Relaxed surfaces of W24B24Al4As2Ba (P-42m)

Miller indices refer to the conventional cell with roughly a = 4.4 Å, c = 33.0 Å. A slab's termination, or an adsorbate's site, needn't be the most stable one. Unless it was free, the lattice is the bulk crystal's, which may come from another functional.

A (001) slab with As2Ba2 beyond the crystal's formula (Al8As6B48Ba4W48), relaxed in r2SCAN:
114
Lattice="6.2476 0 0 0 6.2476 0 0 0 52.0922" pbc="T T F"
As 3.124 0 8.399
Ba 0 0 9.665
Ba 3.124 3.124 9.675
As 3.124 0 10.842
As 0 3.124 11.267
Al 1.662 1.455 12.587
Al 4.585 1.455 12.587
Al 1.662 4.793 12.587
Al 4.585 4.793 12.587
W 0 0 14.24
W 0 3.124 14.216
W 3.124 3.124 14.222
W 3.124 0 14.381
B 1.558 1.565 14.964
B 4.689 1.565 14.964
B 1.558 4.682 14.964
B 4.689 4.682 14.964
B 1.556 3.124 15.949
B 4.692 3.124 15.949
B 1.553 0 16.029
B 4.694 0 16.029
W 0 1.58 16.7
W 3.124 1.591 16.726
W 0 4.668 16.7
W 3.124 4.657 16.726
W 1.564 0 18.476
W 4.684 0 18.476
W 1.557 3.124 18.482
W 4.691 3.124 18.482
B 0 1.557 19.182
B 3.124 1.563 19.186
B 0 4.69 19.182
B 3.124 4.684 19.186
B 1.561 1.562 20.235
B 4.687 1.562 20.235
B 1.561 4.686 20.235
B 4.687 4.686 20.235
W 0 0 20.925
W 3.124 0 20.921
W 0 3.124 20.922
W 3.124 3.124 20.925
W 1.563 1.561 22.716
W 4.684 1.561 22.716
W 1.563 4.687 22.716
W 4.684 4.687 22.716
B 0 0 23.406
B 3.124 0 23.408
B 0 3.124 23.406
B 3.124 3.124 23.408
B 0 1.562 24.459
B 3.124 1.562 24.461
B 0 4.686 24.459
B 3.124 4.685 24.461
W 1.562 0 25.149
W 4.686 0 25.149
W 1.561 3.124 25.148
W 4.686 3.124 25.148
W 0 1.562 26.944
W 3.124 1.561 26.945
W 0 4.686 26.944
W 3.124 4.686 26.945
B 1.562 0 27.633
B 4.686 0 27.633
B 1.562 3.124 27.631
B 4.685 3.124 27.631
B 0 0 28.686
B 3.124 0 28.686
B 0 3.124 28.684
B 3.124 3.124 28.685
W 1.561 1.563 29.376
W 4.687 1.563 29.376
W 1.561 4.684 29.376
W 4.687 4.684 29.376
W 0 0 31.167
W 3.124 0 31.17
W 0 3.124 31.172
W 3.124 3.124 31.168
B 1.562 1.561 31.857
B 4.686 1.561 31.857
B 1.562 4.687 31.857
B 4.686 4.687 31.857
B 1.557 0 32.91
B 4.69 0 32.91
B 1.563 3.124 32.906
B 4.684 3.124 32.906
W 0 1.564 33.616
W 3.124 1.557 33.61
W 0 4.684 33.616
W 3.124 4.691 33.61
W 1.58 0 35.392
W 4.668 0 35.392
W 1.591 3.124 35.367
W 4.657 3.124 35.367
B 0 1.553 36.063
B 3.124 1.556 36.143
B 0 4.694 36.063
B 3.124 4.692 36.143
B 1.565 1.558 37.128
B 4.682 1.558 37.128
B 1.565 4.689 37.128
B 4.682 4.689 37.128
W 0 3.124 37.711
W 0 0 37.852
W 3.124 0 37.876
W 3.124 3.124 37.87
Al 1.455 1.662 39.505
Al 4.793 1.662 39.505
Al 1.455 4.585 39.505
Al 4.793 4.585 39.505
As 3.124 0 40.826
As 0 3.124 41.25
Ba 0 0 42.427
Ba 3.124 3.124 42.417
As 0 3.124 43.693

A (001) slab with Ba beyond the crystal's formula (Al4As2B24Ba2W24), relaxed in r2SCAN:
56
Lattice="4.4177 0 0 0 4.4177 0 0 0 48.7682" pbc="T T F"
Ba 0 0 8.104
As 2.209 2.209 9.071
Al 2.209 0 10.881
Al 0 2.209 10.881
W 0 0 12.514
W 2.209 2.209 12.666
B 2.209 0 13.302
B 0 2.209 13.302
B 1.101 1.101 14.332
B 3.317 3.317 14.332
W 3.324 1.094 15.048
W 1.094 3.324 15.048
W 1.111 1.111 16.813
W 3.306 3.306 16.813
B 3.318 1.1 17.522
B 1.1 3.318 17.522
B 2.209 0 18.569
B 0 2.209 18.569
W 0 0 19.262
W 2.209 2.209 19.254
W 2.209 0 21.052
W 0 2.209 21.052
B 0 0 21.744
B 2.209 2.209 21.746
B 3.314 1.104 22.795
B 1.104 3.314 22.795
W 1.105 1.105 23.486
W 3.313 3.313 23.486
W 3.313 1.105 25.282
W 1.105 3.313 25.282
B 1.104 1.104 25.973
B 3.314 3.314 25.973
B 0 0 27.024
B 2.209 2.209 27.023
W 2.209 0 27.716
W 0 2.209 27.716
W 0 0 29.506
W 2.209 2.209 29.514
B 2.209 0 30.2
B 0 2.209 30.2
B 1.1 1.1 31.246
B 3.318 3.318 31.246
W 3.306 1.111 31.955
W 1.111 3.306 31.955
W 1.094 1.094 33.72
W 3.324 3.324 33.72
B 3.317 1.101 34.436
B 1.101 3.317 34.436
B 2.209 0 35.466
B 0 2.209 35.466
W 2.209 2.209 36.102
W 0 0 36.254
Al 2.209 0 37.888
Al 0 2.209 37.888
As 2.209 2.209 39.697
Ba 0 0 40.664
